Relaxed structures: CuGePS

In CuGePS, every S atom was replaced by O, Se or Te. Each began in the structure of CuGePS, and the atoms and the lattice relaxed within its symmetry.

CuGePS (R3m), relaxed in LDA (VASP):
{"group": "R3m", "cell": {"a": 3.715, "c": 18.232}, "sites": [["Cu", "3a", 0, 0, 0.9987], ["Ge", "3a", 0, 0, 0.5083], ["P", "3a", 0, 0, 0.1199], ["S", "3a", 0, 0, 0.6302]]}

CuGePS (R3m), relaxed in vdW-DF3-opt2 (Quantum ESPRESSO):
{"group": "R3m", "cell": {"a": 3.759, "c": 18.47}, "sites": [["Cu", "3a", 0, 0, 0.0005], ["Ge", "3a", 0, 0, 0.4919], ["P", "3a", 0, 0, 0.8797], ["S", "3a", 0, 0, 0.3708]]}

CuGePS (R3m), relaxed in r2SCAN+SOC (our DFT code):
{"group": "R3m", "cell": {"a": 3.747, "c": 18.461}, "sites": [["Cu", "3a", 0, 0, 0.0007], ["Ge", "3a", 0, 0, 0.5079], ["P", "3a", 0, 0, 0.1209], ["S", "3a", 0, 0, 0.6276]]}

CuGePS (R3m), relaxed in WC (SIESTA):
{"group": "R3m", "cell": {"a": 3.759, "c": 18.448}, "sites": [["Cu", "3a", 0, 0, 0.0015], ["Ge", "3a", 0, 0, 0.4917], ["P", "3a", 0, 0, 0.8801], ["S", "3a", 0, 0, 0.3697]]}

CuGePO (R3m), unstable to distortion according to a learned potential, relaxed in PBEsol (our DFT code):
{"group": "R3m", "cell": {"a": 3.546, "c": 17.053}, "sites": [["Cu", "3a", 0, 0, 0.9953], ["Ge", "3a", 0, 0, 0.5176], ["O", "3a", 0, 0, 0.6223], ["P", "3a", 0, 0, 0.1219]]}

CuGePO (R3m), unstable to distortion according to a learned potential, relaxed in LDA (VASP):
{"group": "R3m", "cell": {"a": 3.522, "c": 16.923}, "sites": [["Cu", "3a", 0, 0, 0.006], ["Ge", "3a", 0, 0, 0.4823], ["O", "3a", 0, 0, 0.3757], ["P", "3a", 0, 0, 0.8789]]}

CuGePO (R3m), unstable to distortion according to a learned potential, relaxed in r2SCAN+SOC (our DFT code):
{"group": "R3m", "cell": {"a": 3.563, "c": 17.163}, "sites": [["Cu", "3a", 0, 0, 0.9972], ["Ge", "3a", 0, 0, 0.517], ["O", "3a", 0, 0, 0.6201], ["P", "3a", 0, 0, 0.1228]]}

CuGePO (R3m), unstable to distortion according to a learned potential, relaxed in HSE06 (our DFT code):
{"group": "R3m", "cell": {"a": 3.581, "c": 17.31}, "sites": [["Cu", "3a", 0, 0, 0.9971], ["Ge", "3a", 0, 0, 0.5174], ["O", "3a", 0, 0, 0.6184], ["P", "3a", 0, 0, 0.1242]]}

CuGePSe (R3m), relaxed in LDA (VASP):
{"group": "R3m", "cell": {"a": 3.816, "c": 18.81}, "sites": [["Cu", "3a", 0, 0, 0.9967], ["Ge", "3a", 0, 0, 0.4958], ["P", "3a", 0, 0, 0.8805], ["Se", "3a", 0, 0, 0.3698]]}

CuGePSe (R3m), relaxed in r2SCAN+SOC (our DFT code):
{"group": "R3m", "cell": {"a": 3.846, "c": 19.056}, "sites": [["Cu", "3a", 0, 0, 0.995], ["Ge", "3a", 0, 0, 0.496], ["P", "3a", 0, 0, 0.8797], ["Se", "3a", 0, 0, 0.3722]]}

CuGePTe (R3m), relaxed in LDA (VASP):
{"group": "R3m", "cell": {"a": 3.972, "c": 19.657}, "sites": [["Cu", "3a", 0, 0, 0.0089], ["Ge", "3a", 0, 0, 0.4979], ["P", "3a", 0, 0, 0.1199], ["Te", "3a", 0, 0, 0.6305]]}

CuGePTe (R3m), relaxed in vdW-DF3-opt2 (Quantum ESPRESSO):
{"group": "R3m", "cell": {"a": 4.028, "c": 20.016}, "sites": [["Cu", "3a", 0, 0, 0.9898], ["Ge", "3a", 0, 0, 0.5026], ["P", "3a", 0, 0, 0.8798], ["Te", "3a", 0, 0, 0.3707]]}

CuGePTe (R3m), relaxed in r2SCAN+SOC (our DFT code):
{"group": "R3m", "cell": {"a": 4.012, "c": 19.901}, "sites": [["Cu", "3a", 0, 0, 0.0098], ["Ge", "3a", 0, 0, 0.4978], ["P", "3a", 0, 0, 0.1204], ["Te", "3a", 0, 0, 0.6291]]}

CuGePTe (R3m), relaxed in WC (SIESTA):
{"group": "R3m", "cell": {"a": 4.02, "c": 19.985}, "sites": [["Cu", "3a", 0, 0, 0.9899], ["Ge", "3a", 0, 0, 0.5027], ["P", "3a", 0, 0, 0.8801], ["Te", "3a", 0, 0, 0.3703]]}

CuGePSe (R3m), held on the lattice of CuGePS, relaxed in r2SCAN (our DFT code):
{"group": "R3m", "cell": {"a": 3.747, "c": 18.462}, "sites": [["Cu", "3a", 0, 0, 0.9958], ["Ge", "3a", 0, 0, 0.4961], ["P", "3a", 0, 0, 0.8796], ["Se", "3a", 0, 0, 0.3713]]}

CuGePSe (R3m), held on the lattice of CuGePS, relaxed in PBEsol (our DFT code):
{"group": "R3m", "cell": {"a": 3.734, "c": 18.326}, "sites": [["Cu", "3a", 0, 0, 0.997], ["Ge", "3a", 0, 0, 0.4961], ["P", "3a", 0, 0, 0.88], ["Se", "3a", 0, 0, 0.3699]]}

CuGePSe (R3m), held on the lattice of CuGePS, relaxed in LDA (VASP):
{"group": "R3m", "cell": {"a": 3.715, "c": 18.232}, "sites": [["Cu", "3a", 0, 0, 0.9974], ["Ge", "3a", 0, 0, 0.4959], ["P", "3a", 0, 0, 0.8804], ["Se", "3a", 0, 0, 0.3693]]}

CuGePSe (R3m), held on the lattice of CuGePS, relaxed in r2SCAN+SOC (our DFT code):
{"group": "R3m", "cell": {"a": 3.747, "c": 18.461}, "sites": [["Cu", "3a", 0, 0, 0.0042], ["Ge", "3a", 0, 0, 0.5039], ["P", "3a", 0, 0, 0.1204], ["Se", "3a", 0, 0, 0.6287]]}

CuGePSe (R3m), held on the lattice of CuGePS, relaxed in HSE06 (our DFT code):
{"group": "R3m", "cell": {"a": 3.759, "c": 18.556}, "sites": [["Cu", "3a", 0, 0, 0.9961], ["Ge", "3a", 0, 0, 0.4955], ["P", "3a", 0, 0, 0.8789], ["Se", "3a", 0, 0, 0.3723]]}
